Relaxed structures from a DFT study of an adlayer of CO on Co(0001)

They can include metastable forms and reference structures, such as a clean host or a free molecule. Learned potentials proposed many of the starting structures, and made any amorphous part.

A slab (C12Co64O12, net moment 89.4 μB), relaxed in rev-vdW-DF2 with the first 32 atoms held:
88
Lattice="9.913 0 0 -4.9565 8.5849 0 0 0 22.5" pbc="T T F"
Co 0 1.431 6
Co 2.478 1.431 6
Co 4.957 1.431 6
Co 7.435 1.431 6
Co -1.239 3.577 6
Co 1.239 3.577 6
Co 3.717 3.577 6
Co 6.196 3.577 6
Co -2.478 5.723 6
Co 0 5.723 6
Co 2.478 5.723 6
Co 4.957 5.723 6
Co -3.717 7.87 6
Co -1.239 7.87 6
Co 1.239 7.87 6
Co 3.717 7.87 6
Co 1.239 0.715 8.001
Co 3.717 0.715 8.001
Co 6.196 0.715 8.001
Co 8.674 0.715 8.001
Co 0 2.862 8.001
Co 2.478 2.862 8.001
Co 4.957 2.862 8.001
Co 7.435 2.862 8.001
Co -1.239 5.008 8.001
Co 1.239 5.008 8.001
Co 3.717 5.008 8.001
Co 6.196 5.008 8.001
Co -2.478 7.154 8.001
Co 0 7.154 8.001
Co 2.478 7.154 8.001
Co 4.957 7.154 8.001
Co 0 1.431 10.002
Co 2.478 1.427 10.004
Co 4.956 1.431 10.002
Co 7.435 1.427 10.004
Co -1.236 3.579 10.004
Co 1.234 3.579 10.008
Co 3.721 3.579 10.004
Co 6.191 3.579 10.007
Co -2.479 5.723 10.002
Co 0 5.719 10.004
Co 2.478 5.723 10.002
Co 4.956 5.719 10.004
Co -3.714 7.871 10.004
Co -1.244 7.872 10.007
Co 1.242 7.871 10.004
Co 3.713 7.872 10.008
Co 2.476 2.863 11.948
Co 7.432 2.862 11.947
Co -0.003 7.155 11.947
Co 4.954 7.155 11.947
Co 1.247 0.71 12.033
Co 3.705 0.711 12.025
Co 6.204 0.71 12.032
Co 8.662 0.711 12.024
Co -0.003 2.873 12.026
Co 4.954 2.873 12.026
Co -1.231 5.003 12.032
Co 1.227 5.004 12.025
Co 3.725 5.003 12.033
Co 6.183 5.004 12.025
Co -2.481 7.166 12.026
Co 2.475 7.166 12.026
C 2.46 0.008 13.416
C 7.415 0.005 13.416
C 0.007 1.429 13.384
C 4.962 1.427 13.384
C -0.019 4.298 13.416
C 4.937 4.3 13.416
C -2.473 5.72 13.384
C 2.485 5.721 13.384
C 2.473 2.864 13.716
C 7.429 2.862 13.716
C -0.006 7.155 13.716
C 4.951 7.156 13.716
O 2.473 0.001 14.592
O 7.43 0.001 14.592
O -0.008 1.433 14.562
O 4.948 1.433 14.562
O -0.005 4.293 14.592
O 4.952 4.294 14.592
O -2.487 5.726 14.562
O 2.47 5.726 14.562
O 2.468 2.865 14.861
O 7.424 2.864 14.86
O -0.011 7.157 14.861
O 4.947 7.158 14.861

A slab (C12Co64O12, net moment 89.4 μB), relaxed in rev-vdW-DF2 with the first 32 atoms held:
88
Lattice="9.913 0 0 -4.9565 8.5849 0 0 0 22.5" pbc="T T F"
Co 0 1.431 6
Co 2.478 1.431 6
Co 4.957 1.431 6
Co 7.435 1.431 6
Co -1.239 3.577 6
Co 1.239 3.577 6
Co 3.717 3.577 6
Co 6.196 3.577 6
Co -2.478 5.723 6
Co 0 5.723 6
Co 2.478 5.723 6
Co 4.957 5.723 6
Co -3.717 7.87 6
Co -1.239 7.87 6
Co 1.239 7.87 6
Co 3.717 7.87 6
Co 1.239 0.715 8.001
Co 3.717 0.715 8.001
Co 6.196 0.715 8.001
Co 8.674 0.715 8.001
Co 0 2.862 8.001
Co 2.478 2.862 8.001
Co 4.957 2.862 8.001
Co 7.435 2.862 8.001
Co -1.239 5.008 8.001
Co 1.239 5.008 8.001
Co 3.717 5.008 8.001
Co 6.196 5.008 8.001
Co -2.478 7.154 8.001
Co 0 7.154 8.001
Co 2.478 7.154 8.001
Co 4.957 7.154 8.001
Co -0.003 1.43 10.007
Co 2.483 1.429 10.004
Co 4.954 1.43 10.007
Co 7.44 1.429 10.005
Co -1.237 3.57 10.004
Co 1.24 3.574 10.002
Co 3.719 3.57 10.004
Co 6.197 3.574 10.002
Co -2.481 5.722 10.007
Co 0.005 5.722 10.004
Co 2.476 5.723 10.007
Co 4.962 5.721 10.005
Co -3.716 7.862 10.004
Co -1.238 7.866 10.002
Co 1.241 7.862 10.004
Co 3.719 7.866 10.002
Co 1.24 0.711 11.947
Co 6.196 0.711 11.947
Co -1.239 5.003 11.947
Co 3.718 5.003 11.947
Co 3.718 0.721 12.025
Co 8.675 0.721 12.026
Co -0.008 2.852 12.025
Co 2.491 2.85 12.03
Co 4.948 2.852 12.027
Co 7.447 2.851 12.032
Co 1.24 5.014 12.025
Co 6.197 5.013 12.026
Co -2.486 7.145 12.026
Co 0.012 7.143 12.031
Co 2.47 7.145 12.026
Co 4.969 7.143 12.032
C 3.708 2.146 13.416
C 8.662 2.146 13.415
C 1.246 3.567 13.383
C 6.203 3.566 13.384
C 1.229 6.438 13.416
C 6.185 6.438 13.415
C -1.232 7.859 13.383
C 3.725 7.859 13.384
C 1.24 0.707 13.716
C 6.197 0.706 13.716
C -1.238 5 13.716
C 3.719 4.999 13.716
O 3.719 2.138 14.592
O 8.676 2.138 14.591
O 1.238 3.571 14.561
O 6.194 3.571 14.562
O 1.24 6.43 14.591
O 6.198 6.43 14.591
O -1.24 7.864 14.561
O 3.716 7.863 14.562
O 1.239 0.706 14.86
O 6.196 0.705 14.86
O -1.239 4.998 14.86
O 3.717 4.997 14.86

A slab (C12Co64O12, net moment 88.5 μB), relaxed in rev-vdW-DF2 with the first 32 atoms held:
88
Lattice="9.913 0 0 -4.9565 8.5849 0 0 0 22.5" pbc="T T F"
Co 0 1.431 6
Co 2.478 1.431 6
Co 4.957 1.431 6
Co 7.435 1.431 6
Co -1.239 3.577 6
Co 1.239 3.577 6
Co 3.717 3.577 6
Co 6.196 3.577 6
Co -2.478 5.723 6
Co 0 5.723 6
Co 2.478 5.723 6
Co 4.957 5.723 6
Co -3.717 7.87 6
Co -1.239 7.87 6
Co 1.239 7.87 6
Co 3.717 7.87 6
Co 1.239 0.715 8.001
Co 3.717 0.715 8.001
Co 6.196 0.715 8.001
Co 8.674 0.715 8.001
Co 0 2.862 8.001
Co 2.478 2.862 8.001
Co 4.957 2.862 8.001
Co 7.435 2.862 8.001
Co -1.239 5.008 8.001
Co 1.239 5.008 8.001
Co 3.717 5.008 8.001
Co 6.196 5.008 8.001
Co -2.478 7.154 8.001
Co 0 7.154 8.001
Co 2.478 7.154 8.001
Co 4.957 7.154 8.001
Co 0.006 1.436 10.001
Co 2.476 1.42 9.996
Co 4.956 1.429 10.002
Co 7.439 1.432 9.981
Co -1.239 3.576 10.018
Co 1.235 3.58 10.014
Co 3.719 3.587 9.988
Co 6.206 3.572 9.988
Co -2.473 5.716 10.019
Co -0.003 5.724 10.025
Co 2.486 5.715 9.996
Co 4.964 5.712 9.996
Co -3.717 7.866 10.046
Co -1.239 7.869 10.014
Co 1.244 7.857 9.988
Co 3.707 7.863 10.009
Co 6.199 0.68 11.981
Co 8.681 0.703 11.992
Co 0.036 2.872 12.044
Co 2.496 2.855 11.996
Co 4.93 2.874 11.984
Co 1.263 5.019 11.959
Co 3.725 5.036 11.996
Co 6.189 4.995 12.033
Co 2.46 7.111 11.994
Co 4.928 7.126 11.952
Co 0.006 7.162 12.034
Co 1.208 0.675 12.053
Co 3.706 0.709 12.089
Co 7.441 2.844 12.082
Co -1.215 5.018 12.066
Co -2.505 7.138 12.06
C 2.459 0.037 13.428
C 5.067 0.101 13.408
C 9.778 0.155 13.393
C 7.44 1.215 13.376
C 3.708 2.388 13.406
C 1.377 3.434 13.368
C 6.089 3.493 13.387
C -1.225 3.552 13.404
C -3.23 6.072 13.482
C -0.466 6.067 13.483
C 3.938 5.137 13.74
C 2.268 7.036 13.742
O 7.445 1.206 14.549
O 1.395 3.723 14.509
O 4.806 8.46 14.534
O 2.439 0.055 14.6
O 5.064 0.105 14.579
O 3.704 2.377 14.577
O -1.192 3.512 14.577
O 6.086 3.475 14.56
O -0.412 6.046 14.649
O -3.258 6.101 14.649
O 4.052 5.16 14.88
O 2.168 7.031 14.883

A slab (C13Co64O13, net moment 86 μB), relaxed in rev-vdW-DF2 with the first 32 atoms held:
90
Lattice="9.913 0 0 -4.9565 8.5849 0 0 0 22.5" pbc="T T F"
Co 0 1.431 6
Co 2.478 1.431 6
Co 4.957 1.431 6
Co 7.435 1.431 6
Co -1.239 3.577 6
Co 1.239 3.577 6
Co 3.717 3.577 6
Co 6.196 3.577 6
Co -2.478 5.723 6
Co 0 5.723 6
Co 2.478 5.723 6
Co 4.957 5.723 6
Co -3.717 7.87 6
Co -1.239 7.87 6
Co 1.239 7.87 6
Co 3.717 7.87 6
Co 1.239 0.715 8.001
Co 3.717 0.715 8.001
Co 6.196 0.715 8.001
Co 8.674 0.715 8.001
Co 0 2.862 8.001
Co 2.478 2.862 8.001
Co 4.957 2.862 8.001
Co 7.435 2.862 8.001
Co -1.239 5.008 8.001
Co 1.239 5.008 8.001
Co 3.717 5.008 8.001
Co 6.196 5.008 8.001
Co -2.478 7.154 8.001
Co 0 7.154 8.001
Co 2.478 7.154 8.001
Co 4.957 7.154 8.001
Co -0.005 1.425 9.995
Co 2.481 1.437 9.989
Co 4.967 1.425 9.992
Co 7.438 1.42 10.006
Co -1.232 3.579 10.003
Co 1.248 3.572 9.991
Co 3.713 3.571 9.989
Co 6.194 3.579 10.004
Co -2.476 5.722 10.031
Co 0.002 5.717 10.003
Co 2.48 5.73 9.995
Co 4.959 5.716 10.004
Co -3.71 7.87 10.004
Co -1.241 7.871 10.004
Co 1.25 7.872 10.006
Co 3.713 7.872 10.009
Co 1.27 0.735 11.992
Co 3.697 0.738 11.992
Co 0.035 2.868 11.992
Co 2.481 2.86 11.993
Co 4.927 2.87 11.992
Co 7.438 2.873 11.986
Co 1.249 4.973 11.992
Co 3.713 4.972 11.992
Co -0.009 7.146 11.986
Co 4.974 7.144 11.985
Co 6.179 0.726 12.097
Co 8.699 0.724 12.098
Co -1.211 4.991 12.108
Co 6.177 4.993 12.107
Co 2.481 7.128 12.098
Co -2.473 7.178 12.107
C 2.487 0.16 13.409
C 0.137 1.5 13.384
C 4.832 1.507 13.384
C 7.442 1.566 13.408
C 7.437 4.144 13.43
C 0.144 4.206 13.409
C 4.82 4.21 13.409
C 2.48 5.57 13.384
C -1.106 6.507 13.43
C 6.077 6.511 13.431
C 1.123 7.8 13.408
C 3.839 7.796 13.407
C 2.483 2.859 13.763
O 2.488 0.174 14.58
O 0.162 1.514 14.556
O 4.81 1.52 14.557
O 7.442 1.564 14.578
O 0.156 4.198 14.58
O 4.807 4.205 14.58
O 7.437 4.155 14.6
O 2.479 5.542 14.556
O -1.116 6.501 14.6
O 6.086 6.505 14.6
O 1.125 7.801 14.578
O 3.84 7.796 14.578
O 2.483 2.858 14.902

A slab (C13Co64O13, net moment 86.6 μB), relaxed in rev-vdW-DF2 with the first 32 atoms held:
90
Lattice="9.913 0 0 -4.9565 8.5849 0 0 0 22.5" pbc="T T F"
Co 0 1.431 6
Co 2.478 1.431 6
Co 4.957 1.431 6
Co 7.435 1.431 6
Co -1.239 3.577 6
Co 1.239 3.577 6
Co 3.717 3.577 6
Co 6.196 3.577 6
Co -2.478 5.723 6
Co 0 5.723 6
Co 2.478 5.723 6
Co 4.957 5.723 6
Co -3.717 7.87 6
Co -1.239 7.87 6
Co 1.239 7.87 6
Co 3.717 7.87 6
Co 1.239 0.715 8.001
Co 3.717 0.715 8.001
Co 6.196 0.715 8.001
Co 8.674 0.715 8.001
Co 0 2.862 8.001
Co 2.478 2.862 8.001
Co 4.957 2.862 8.001
Co 7.435 2.862 8.001
Co -1.239 5.008 8.001
Co 1.239 5.008 8.001
Co 3.717 5.008 8.001
Co 6.196 5.008 8.001
Co -2.478 7.154 8.001
Co 0 7.154 8.001
Co 2.478 7.154 8.001
Co 4.957 7.154 8.001
Co -0.005 1.435 10.002
Co 2.477 1.428 10.02
Co 4.962 1.425 10.021
Co 7.442 1.435 10.018
Co -1.221 3.579 10
Co 1.242 3.561 10.001
Co 3.732 3.583 10.008
Co 6.216 3.581 9.971
Co -2.484 5.726 10.007
Co 0.008 5.715 10.018
Co 2.482 5.705 9.973
Co 4.961 5.72 9.99
Co -3.724 7.875 9.975
Co -1.232 7.87 10.023
Co 1.24 7.869 10.019
Co 3.724 7.856 10.009
Co 1.233 0.703 12.028
Co 8.667 0.652 12.031
Co 2.545 2.876 12.026
Co 4.989 2.865 11.952
Co 7.442 2.874 12.029
Co -1.278 5.043 12.029
Co 1.26 4.995 12.027
Co 3.72 5.05 11.989
Co 6.166 4.978 11.985
Co 2.475 7.125 11.956
Co 5.003 7.13 11.985
Co -2.487 7.168 11.962
Co 3.719 0.706 12.09
Co 6.201 0.724 12.086
Co 0.007 2.858 12.112
Co 0.018 7.144 12.091
C -0.105 1.338 13.409
C 3.851 2.63 13.421
C 1.388 3.511 13.407
C -1.235 3.72 13.41
C -1.718 6.289 13.428
C 2.877 8.208 13.427
C 0.015 8.58 13.449
C 2.389 0.497 13.481
C 6.713 1.961 13.482
C 0.867 6.093 13.481
C 6.047 4.609 13.7
C 3.488 5.329 13.711
C 5.392 7.188 13.7
O 2.396 0.478 14.647
O -0.136 1.321 14.582
O 6.696 1.964 14.648
O 3.971 2.626 14.585
O 1.418 3.492 14.581
O -1.236 3.752 14.584
O 0.884 6.107 14.647
O -1.769 6.389 14.592
O 2.815 8.113 14.591
O 0.015 8.578 14.621
O 6.021 4.484 14.84
O 5.511 7.222 14.84
O 3.4 5.411 14.851

A slab (C13Co64O13, net moment 86.6 μB), relaxed in rev-vdW-DF2 with the first 32 atoms held:
90
Lattice="9.913 0 0 -4.9565 8.5849 0 0 0 22.5" pbc="T T F"
Co 0 1.431 6
Co 2.478 1.431 6
Co 4.957 1.431 6
Co 7.435 1.431 6
Co -1.239 3.577 6
Co 1.239 3.577 6
Co 3.717 3.577 6
Co 6.196 3.577 6
Co -2.478 5.723 6
Co 0 5.723 6
Co 2.478 5.723 6
Co 4.957 5.723 6
Co -3.717 7.87 6
Co -1.239 7.87 6
Co 1.239 7.87 6
Co 3.717 7.87 6
Co 1.239 0.715 8.001
Co 3.717 0.715 8.001
Co 6.196 0.715 8.001
Co 8.674 0.715 8.001
Co 0 2.862 8.001
Co 2.478 2.862 8.001
Co 4.957 2.862 8.001
Co 7.435 2.862 8.001
Co -1.239 5.008 8.001
Co 1.239 5.008 8.001
Co 3.717 5.008 8.001
Co 6.196 5.008 8.001
Co -2.478 7.154 8.001
Co 0 7.154 8.001
Co 2.478 7.154 8.001
Co 4.957 7.154 8.001
Co -0.008 1.435 10.001
Co 2.475 1.427 10.019
Co 4.959 1.425 10.021
Co 7.439 1.434 10.017
Co -1.224 3.578 9.999
Co 1.239 3.561 10.001
Co 3.731 3.582 10.007
Co 6.214 3.581 9.972
Co -2.486 5.726 10.008
Co 0.007 5.715 10.018
Co 2.479 5.704 9.973
Co 4.96 5.72 9.991
Co -3.727 7.875 9.976
Co -1.234 7.87 10.023
Co 1.238 7.868 10.018
Co 3.722 7.854 10.008
Co 1.228 0.701 12.025
Co 8.663 0.65 12.027
Co 2.54 2.875 12.023
Co 4.986 2.864 11.955
Co 7.439 2.871 12.028
Co -1.283 5.042 12.03
Co 1.255 4.993 12.028
Co 3.715 5.047 11.988
Co 6.163 4.977 11.987
Co 2.473 7.124 11.951
Co 4.997 7.128 11.989
Co -2.491 7.168 11.962
Co 3.714 0.706 12.092
Co 6.199 0.72 12.085
Co 0.003 2.855 12.11
Co 0.017 7.143 12.087
C -0.11 1.332 13.405
C 3.845 2.611 13.419
C 1.381 3.501 13.406
C -1.246 3.715 13.408
C -1.746 6.278 13.429
C 2.864 8.207 13.423
C 0.008 8.572 13.449
C 2.376 0.478 13.478
C 6.703 1.96 13.481
C 0.842 6.083 13.483
C 6.026 4.598 13.699
C 3.468 5.318 13.709
C 5.367 7.179 13.708
O 2.384 0.458 14.644
O -0.143 1.314 14.579
O 6.686 1.961 14.647
O 3.956 2.61 14.584
O 1.409 3.481 14.58
O -1.245 3.747 14.582
O 0.856 6.095 14.649
O -1.794 6.376 14.594
O 2.799 8.11 14.587
O 0.008 8.57 14.62
O 5.998 4.473 14.838
O 3.375 5.399 14.849
O 5.485 7.211 14.849

A slab (C13Co64O13, net moment 86.6 μB), relaxed in rev-vdW-DF2 with the first 32 atoms held:
90
Lattice="9.913 0 0 -4.9565 8.5849 0 0 0 22.5" pbc="T T F"
Co 0 1.431 6
Co 2.478 1.431 6
Co 4.957 1.431 6
Co 7.435 1.431 6
Co -1.239 3.577 6
Co 1.239 3.577 6
Co 3.717 3.577 6
Co 6.196 3.577 6
Co -2.478 5.723 6
Co 0 5.723 6
Co 2.478 5.723 6
Co 4.957 5.723 6
Co -3.717 7.87 6
Co -1.239 7.87 6
Co 1.239 7.87 6
Co 3.717 7.87 6
Co 1.239 0.715 8.001
Co 3.717 0.715 8.001
Co 6.196 0.715 8.001
Co 8.674 0.715 8.001
Co 0 2.862 8.001
Co 2.478 2.862 8.001
Co 4.957 2.862 8.001
Co 7.435 2.862 8.001
Co -1.239 5.008 8.001
Co 1.239 5.008 8.001
Co 3.717 5.008 8.001
Co 6.196 5.008 8.001
Co -2.478 7.154 8.001
Co 0 7.154 8.001
Co 2.478 7.154 8.001
Co 4.957 7.154 8.001
Co 0.001 1.419 10.003
Co 2.491 1.439 10.009
Co 4.973 1.438 9.972
Co 7.45 1.436 9.998
Co -1.233 3.573 10.018
Co 1.241 3.563 9.975
Co 3.72 3.577 9.99
Co 6.186 3.581 10.006
Co -2.473 5.726 10.02
Co 0 5.725 10.021
Co 2.482 5.712 10.01
Co 4.946 5.734 9.974
Co -3.722 7.871 10.02
Co -1.237 7.866 10.021
Co 1.244 7.876 10.017
Co 3.71 7.878 10.001
Co 1.302 0.736 12.032
Co 3.746 0.722 11.957
Co 6.2 0.735 12.025
Co 4.922 2.838 11.989
Co 0.016 2.857 12.03
Co 2.477 2.908 11.988
Co 7.39 2.904 12.027
Co 1.234 4.986 11.962
Co 3.76 4.991 11.988
Co 6.181 5.025 11.951
Co 2.469 7.099 12.026
Co 4.946 7.149 12.03
Co 8.676 0.719 12.11
Co -1.227 5.004 12.09
Co -2.484 7.146 12.084
Co 0.004 7.167 12.089
C 2.614 0.529 13.431
C 0.14 1.382 13.409
C 7.421 1.583 13.407
C 6.947 4.156 13.421
C 1.61 6.093 13.425
C -1.239 6.448 13.449
C 3.599 7.792 13.408
C -0.387 3.957 13.483
C -3.812 6.973 13.483
C 0.487 8.431 13.478
C 4.795 2.497 13.709
C 2.233 3.218 13.703
C 4.139 5.074 13.705
O 2.723 0.522 14.595
O 0.167 1.362 14.582
O 7.422 1.618 14.58
O -0.375 3.974 14.649
O 6.891 4.263 14.586
O 1.549 6.002 14.591
O -1.237 6.448 14.62
O -3.805 6.958 14.649
O 3.568 7.778 14.581
O 0.466 8.437 14.644
O 4.767 2.378 14.849
O 2.144 3.307 14.843
O 4.259 5.115 14.845

A slab (C14Co64O14, net moment 86.8 μB), relaxed in rev-vdW-DF2 with the first 32 atoms held:
92
Lattice="9.913 0 0 -4.9565 8.5849 0 0 0 22.5" pbc="T T F"
Co 0 1.431 6
Co 2.478 1.431 6
Co 4.957 1.431 6
Co 7.435 1.431 6
Co -1.239 3.577 6
Co 1.239 3.577 6
Co 3.717 3.577 6
Co 6.196 3.577 6
Co -2.478 5.723 6
Co 0 5.723 6
Co 2.478 5.723 6
Co 4.957 5.723 6
Co -3.717 7.87 6
Co -1.239 7.87 6
Co 1.239 7.87 6
Co 3.717 7.87 6
Co 1.239 0.715 8.001
Co 3.717 0.715 8.001
Co 6.196 0.715 8.001
Co 8.674 0.715 8.001
Co 0 2.862 8.001
Co 2.478 2.862 8.001
Co 4.957 2.862 8.001
Co 7.435 2.862 8.001
Co -1.239 5.008 8.001
Co 1.239 5.008 8.001
Co 3.717 5.008 8.001
Co 6.196 5.008 8.001
Co -2.478 7.154 8.001
Co 0 7.154 8.001
Co 2.478 7.154 8.001
Co 4.957 7.154 8.001
Co -0.004 1.438 10.007
Co 2.485 1.425 9.993
Co 4.961 1.441 10.024
Co -1.27 3.562 10.013
Co 1.239 3.575 9.976
Co 3.725 3.553 10.006
Co 6.221 3.552 10.05
Co -2.472 5.715 9.974
Co -0.026 5.718 9.98
Co 2.486 5.729 9.986
Co 4.968 5.706 9.99
Co -3.716 7.86 9.983
Co -1.229 7.888 9.966
Co 1.253 7.881 10.008
Co 3.724 7.884 10.04
Co 7.457 1.47 10.057
Co 1.202 5.055 11.934
Co -2.44 7.139 11.944
Co 1.216 0.685 11.97
Co 6.231 0.751 12.01
Co -0.027 2.893 11.995
Co 2.422 2.854 12.043
Co -1.266 4.973 11.979
Co 3.702 5.005 11.971
Co 6.226 5.031 12.004
Co -0.006 7.132 11.951
Co 4.976 7.114 12.042
Co 3.721 0.709 12.079
Co 4.972 2.904 12.148
Co 2.459 7.154 12.08
Co 8.693 0.746 12.152
Co 7.459 2.899 12.948
C 1.105 3.804 13.336
C 7.361 0.077 13.426
C 2.283 1.316 13.389
C 5.055 1.405 13.401
C 3.557 3.598 13.383
C 3.72 6.186 13.414
C -3.407 6.441 13.374
C 1.049 6.399 13.372
C -1.191 7.708 13.353
C -4.851 8.45 13.402
C -0.729 2.147 13.572
C 5.936 4.022 13.563
C -1.36 4.787 13.753
O 1.128 3.876 14.503
O 1.053 6.395 14.541
O -3.392 6.492 14.541
O -1.178 7.693 14.524
O 7.347 0.009 14.6
O 2.269 1.313 14.558
O 5.021 1.363 14.578
O 3.492 3.578 14.55
O 3.723 6.203 14.581
O -4.841 8.386 14.568
O -0.396 2.062 14.701
O 5.705 4.266 14.696
C 7.234 2.524 14.83
O -1.276 4.923 14.894
O 7.201 2.46 15.962

A slab (C14Co64O14, net moment 86.8 μB), relaxed in rev-vdW-DF2 with the first 32 atoms held:
92
Lattice="9.913 0 0 -4.9565 8.5849 0 0 0 22.5" pbc="T T F"
Co 0 1.431 6
Co 2.478 1.431 6
Co 4.957 1.431 6
Co 7.435 1.431 6
Co -1.239 3.577 6
Co 1.239 3.577 6
Co 3.717 3.577 6
Co 6.196 3.577 6
Co -2.478 5.723 6
Co 0 5.723 6
Co 2.478 5.723 6
Co 4.957 5.723 6
Co -3.717 7.87 6
Co -1.239 7.87 6
Co 1.239 7.87 6
Co 3.717 7.87 6
Co 1.239 0.715 8.001
Co 3.717 0.715 8.001
Co 6.196 0.715 8.001
Co 8.674 0.715 8.001
Co 0 2.862 8.001
Co 2.478 2.862 8.001
Co 4.957 2.862 8.001
Co 7.435 2.862 8.001
Co -1.239 5.008 8.001
Co 1.239 5.008 8.001
Co 3.717 5.008 8.001
Co 6.196 5.008 8.001
Co -2.478 7.154 8.001
Co 0 7.154 8.001
Co 2.478 7.154 8.001
Co 4.957 7.154 8.001
Co -0.005 1.435 10.007
Co 2.483 1.423 9.993
Co 4.959 1.44 10.024
Co 6.22 3.55 10.05
Co -1.271 3.56 10.013
Co 1.238 3.573 9.977
Co 3.724 3.552 10.007
Co -2.473 5.713 9.974
Co -0.026 5.716 9.98
Co 2.485 5.728 9.986
Co 4.967 5.704 9.989
Co -3.717 7.857 9.984
Co -1.23 7.886 9.966
Co 1.251 7.88 10.008
Co 3.723 7.882 10.04
Co 7.456 1.469 10.058
Co 1.201 5.051 11.935
Co -2.441 7.136 11.944
Co 1.214 0.682 11.969
Co 6.23 0.748 12.01
Co -0.028 2.889 11.995
Co 2.421 2.851 12.042
Co -1.268 4.969 11.979
Co 3.7 5.003 11.972
Co 6.224 5.028 12.003
Co -0.007 7.129 11.952
Co 4.975 7.111 12.041
Co 3.719 0.706 12.08
Co 4.97 2.902 12.148
Co 2.458 7.15 12.081
Co 8.691 0.743 12.152
Co 7.458 2.895 12.95
C 1.101 3.8 13.336
C 7.359 0.071 13.425
C 2.282 1.311 13.389
C 5.053 1.401 13.4
C 3.552 3.595 13.383
C 3.713 6.182 13.415
C -3.408 6.435 13.374
C 1.045 6.393 13.373
C -1.193 7.702 13.354
C -4.853 8.444 13.402
C -0.729 2.139 13.57
C 5.929 4.02 13.561
C -1.366 4.776 13.752
O 1.123 3.871 14.504
O 1.048 6.39 14.542
O -3.394 6.486 14.541
O -1.18 7.688 14.525
O 7.344 0.005 14.6
O 2.267 1.309 14.558
O 5.02 1.36 14.578
O 3.487 3.574 14.55
O 3.719 6.199 14.582
O 5.071 8.379 14.568
O -0.399 2.055 14.7
O 5.701 4.261 14.694
C 7.232 2.519 14.833
O -1.281 4.916 14.892
O 7.199 2.456 15.964

A slab (C14Co64O14, net moment 85.1 μB), relaxed in rev-vdW-DF2 with the first 32 atoms held:
92
Lattice="9.913 0 0 -4.9565 8.5849 0 0 0 22.5" pbc="T T F"
Co 0 1.431 6
Co 2.478 1.431 6
Co 4.957 1.431 6
Co 7.435 1.431 6
Co -1.239 3.577 6
Co 1.239 3.577 6
Co 3.717 3.577 6
Co 6.196 3.577 6
Co -2.478 5.723 6
Co 0 5.723 6
Co 2.478 5.723 6
Co 4.957 5.723 6
Co -3.717 7.87 6
Co -1.239 7.87 6
Co 1.239 7.87 6
Co 3.717 7.87 6
Co 1.239 0.715 8.001
Co 3.717 0.715 8.001
Co 6.196 0.715 8.001
Co 8.674 0.715 8.001
Co 0 2.862 8.001
Co 2.478 2.862 8.001
Co 4.957 2.862 8.001
Co 7.435 2.862 8.001
Co -1.239 5.008 8.001
Co 1.239 5.008 8.001
Co 3.717 5.008 8.001
Co 6.196 5.008 8.001
Co -2.478 7.154 8.001
Co 0 7.154 8.001
Co 2.478 7.154 8.001
Co 4.957 7.154 8.001
Co 0.013 1.43 9.959
Co 2.49 1.433 9.992
Co 4.956 1.453 10.021
Co 7.439 1.458 9.965
Co -1.252 3.605 10.027
Co 1.246 3.577 10
Co 3.755 3.568 10.025
Co 6.186 3.562 10.028
Co -2.454 5.702 10.025
Co -0.025 5.694 10.037
Co 2.475 5.717 10.025
Co 4.977 5.711 9.976
Co -3.708 7.878 9.987
Co -1.244 7.88 10.007
Co 1.233 7.862 9.988
Co 3.719 7.86 9.986
Co 6.244 0.714 11.939
Co 8.652 0.737 11.925
Co -0.024 2.846 11.948
Co 2.51 2.891 11.986
Co 7.429 2.879 12.008
Co 3.712 5.032 11.996
Co 6.2 5 11.98
Co -0.017 7.123 11.99
Co 4.96 7.127 11.978
Co -2.5 7.156 11.993
Co 1.231 0.744 12.052
Co 3.741 0.72 12.084
Co 1.223 4.989 12.091
Co 2.467 7.174 12.065
Co 4.988 2.855 12.287
Co -1.243 4.982 12.42
C -0.163 1.431 13.329
C -1.273 7.755 13.342
C 7.518 0.153 13.351
C 5.183 1.093 13.418
C 2.499 1.619 13.394
C 2.598 4.277 13.368
C 1.066 6.528 13.418
C 3.808 6.564 13.383
C -3.853 7.881 13.355
C 0.171 3.903 13.459
C 6.103 5.296 13.697
C 7.444 2.881 13.759
C 4.816 3.246 14.003
C -1.419 5.328 14.162
O 7.542 0.157 14.521
O -0.192 1.401 14.499
O 2.597 4.349 14.539
O -1.335 7.784 14.515
O -3.827 7.891 14.526
O 5.24 0.936 14.583
O 2.484 1.638 14.566
O 0.328 3.754 14.616
O 1.083 6.545 14.589
O 3.789 6.544 14.553
O 6.019 5.444 14.832
O 7.462 2.836 14.906
O 4.731 3.331 15.138
O -1.421 5.431 15.298
